Relaxed crystal structures

RuAl2Sn4 (P4/mmm), relaxed in r2SCAN:
{"group": "P4/mmm", "cell": {"a": 3.081, "c": 16.301}, "sites": [["Ru", "1a", 0, 0, 0], ["Al", "2h", 0.5, 0.5, 0.0829], ["Sn", "2g", 0, 0, 0.217], ["Sn", "2g", 0, 0, 0.4058]]}

RuAl2Sn4 (C2), relaxed in r2SCAN:
{"group": "C2", "cell": {"a": 7.832, "b": 4.589, "c": 30.512, "beta": 97.09}, "sites": [["Ru", "2a", 0, 0, 0], ["Al", "4c", 0.3319, 0.0001, 0], ["Ru", "4c", 0.2849, 0.2495, 0.0728], ["Al", "4c", 0.6173, 0.2548, 0.0756], ["Al", "4c", 0.955, 0.2445, 0.0755], ["Sn", "4c", 0.3293, 0.2483, 0.16], ["Sn", "4c", 0.6846, 0.2473, 0.1999], ["Sn", "4c", 0.7302, 0.2446, 0.2931], ["Sn", "4c", 0.0816, 0.2446, 0.3265], ["Sn", "4c", 0.1263, 0.2452, 0.4201], ["Sn", "4c", 0.4775, 0.2452, 0.4532]]}

RuAl2Sn4 (Cmcm), relaxed in r2SCAN:
{"group": "Cmcm", "cell": {"a": 8.432, "b": 8.624, "c": 8.371}, "sites": [["Ru", "4c", 0, 0.3842, 0.25], ["Al", "8e", 0.3425, 0, 0], ["Sn", "8f", 0, 0.1709, 0.0052], ["Sn", "8g", 0.2776, 0.2163, 0.25]]}

RuAl2Sn4 (Pmma), relaxed in r2SCAN:
{"group": "Pmma", "cell": {"a": 4.409, "b": 4.438, "c": 35.71}, "sites": [["Al", "2e", 0.25, 0, 0.0214], ["Al", "2f", 0.25, 0.5, 0.9784], ["Ru", "2e", 0.25, 0, 0.9434], ["Ru", "2f", 0.25, 0.5, 0.0591], ["Al", "2e", 0.25, 0, 0.097], ["Al", "2f", 0.25, 0.5, 0.9035], ["Sn", "2e", 0.25, 0, 0.827], ["Sn", "2f", 0.25, 0.5, 0.1526], ["Sn", "2e", 0.25, 0, 0.2336], ["Sn", "2f", 0.25, 0.5, 0.2829], ["Sn", "2f", 0.25, 0.5, 0.6685], ["Sn", "2e", 0.25, 0, 0.6204], ["Sn", "2e", 0.25, 0, 0.4279], ["Sn", "2f", 0.25, 0.5, 0.4759]]}

RuAl2Sn4 (C2), relaxed in r2SCAN:
{"group": "C2", "cell": {"a": 7.954, "b": 4.655, "c": 108.49, "beta": 90.5}, "sites": [["Ru", "2a", 0, 0, 0], ["Al", "4c", 0.3295, 0, 0], ["Ru", "4c", 0.2524, 0.25, 0.0203], ["Al", "4c", 0.5819, 0.25, 0.0203], ["Al", "4c", 0.9229, 0.2499, 0.0203], ["Ru", "4c", 0.0048, 0.5, 0.0406], ["Al", "4c", 0.3343, 0.4998, 0.0407], ["Al", "4c", 0.6753, 0.5002, 0.0407], ["Ru", "4c", 0.2571, 0.75, 0.0609], ["Al", "4c", 0.5867, 0.7502, 0.061], ["Al", "4c", 0.9275, 0.7497, 0.061], ["Ru", "4c", 0.0094, 0.0001, 0.0812], ["Al", "4c", 0.34, -0.0022, 0.0814], ["Al", "4c", 0.6788, 0.0025, 0.0814], ["Ru", "4c", 0.2618, 0.2497, 0.1014], ["Al", "4c", 0.5926, 0.2558, 0.1023], ["Al", "4c", 0.9312, 0.2441, 0.1022], ["Sn", "4c", 0.2674, 0.2486, 0.1258], ["Sn", "4c", 0.6046, 0.2469, 0.1367], ["Sn", "4c", 0.6083, 0.245, 0.1628], ["Sn", "4c", 0.9444, 0.2449, 0.1717], ["Sn", "4c", 0.9473, 0.2459, 0.1979], ["Sn", "4c", 0.2834, 0.2458, 0.2068], ["Sn", "4c", 0.2866, 0.2461, 0.233], ["Sn", "4c", 0.6227, 0.246, 0.2418], ["Sn", "4c", 0.626, 0.2461, 0.268], ["Sn", "4c", 0.962, 0.2461, 0.2768], ["Sn", "4c", 0.9654, 0.2461, 0.303], ["Sn", "4c", 0.3014, 0.2461, 0.3119], ["Sn", "4c", 0.3047, 0.2461, 0.3381], ["Sn", "4c", 0.6408, 0.2461, 0.3469], ["Sn", "4c", 0.6441, 0.2461, 0.3731], ["Sn", "4c", 0.9802, 0.2461, 0.3819], ["Sn", "4c", 0.9835, 0.2461, 0.4081], ["Sn", "4c", 0.3196, 0.2461, 0.4169], ["Sn", "4c", 0.3229, 0.2462, 0.4431], ["Sn", "4c", 0.6589, 0.2462, 0.4519], ["Sn", "4c", 0.6623, 0.2462, 0.4781], ["Sn", "4c", 0.9983, 0.2462, 0.4869]]}

RuAl2Sn4 (C2), relaxed in r2SCAN:
{"group": "C2", "cell": {"a": 7.822, "b": 4.582, "c": 30.107, "beta": 92.04}, "sites": [["Ru", "2a", 0, 0, 0], ["Al", "4c", 0.3323, 0.0009, -0.0003], ["Ru", "4c", 0.2604, 0.249, 0.0733], ["Al", "4c", 0.592, 0.2547, 0.0767], ["Al", "4c", 0.9294, 0.2447, 0.0757], ["Sn", "4c", 0.2758, 0.2432, 0.1582], ["Sn", "4c", 0.1194, -0.2633, 0.2169], ["Sn", "4c", 0.4605, -0.2627, 0.2605], ["Sn", "4c", 0.4781, -0.2725, 0.3552], ["Sn", "4c", 0.818, -0.2725, 0.389], ["Sn", "4c", 0.8301, -0.2708, 0.4833]]}

RuAl2Sn4 (P2/m), relaxed in r2SCAN:
{"group": "P2/m", "cell": {"a": 11.069, "b": 3.082, "c": 10.837, "beta": 114.96}, "sites": [["Ru", "2m", 0.1464, 0, 0.1126], ["Al", "2n", -0.0438, 0.5, 0.0967], ["Al", "2n", 0.2082, 0.5, 0.3154], ["Sn", "2n", 0.329, 0.5, 1.0236], ["Sn", "2m", 0.2567, 0, 0.5644], ["Sn", "2m", 0.9605, 0, 0.3323], ["Sn", "2m", 0.4303, 0, 0.2995]]}

RuAl2Sn4 (I4/mmm), relaxed in r2SCAN:
{"group": "I4/mmm", "cell": {"a": 3.095, "c": 65.168}, "sites": [["Sn", "4e", 0, 0, 0.0237], ["Sn", "4e", 0, 0, 0.0704], ["Sn", "4e", 0, 0, 0.1173], ["Sn", "4e", 0, 0, 0.1647], ["Ru", "4e", 0, 0, 0.2181], ["Al", "4e", 0, 0, 0.2619], ["Al", "4e", 0, 0, 0.3032]]}

RuAl2Sn4 (C2), relaxed in r2SCAN:
{"group": "C2", "cell": {"a": 8.029, "b": 4.564, "c": 59.725, "beta": 92.44}, "sites": [["Ru", "4c", 0.0176, 0, 0.0556], ["Ru", "4c", 0.0294, 0.5003, 0.0924], ["Ru", "4c", 0.2441, 0.25, 0.9815], ["Al", "4c", 0.0795, 0.7539, 0.9814], ["Al", "4c", 0.0913, 0.2462, 0.0186], ["Al", "4c", 0.1325, 0.9997, 0.9062], ["Al", "4c", 0.1486, 0.4958, 0.9441], ["Al", "4c", 0.1838, 0.5041, 0.0559], ["Al", "4c", 0.1921, 1.0009, 0.0939], ["Sn", "4c", 0.0074, -0.0015, 0.5238], ["Sn", "4c", 0.0462, 0.4993, 0.1367], ["Sn", "4c", 0.0732, -0.0013, 0.732], ["Sn", "4c", 0.0879, -0.0015, 0.7795], ["Sn", "4c", 0.1006, 0.4987, 0.2844], ["Sn", "4c", 0.1156, 0.4986, 0.3319], ["Sn", "4c", 0.1411, 0.4985, 0.4124], ["Sn", "4c", 0.1561, 0.4985, 0.46], ["Sn", "4c", 0.1954, 0.4986, 0.6039], ["Sn", "4c", 0.2105, 0.4986, 0.6517], ["Sn", "4c", 0.2222, -0.001, 0.1566], ["Sn", "4c", 0.2383, -0.0015, 0.2039]]}
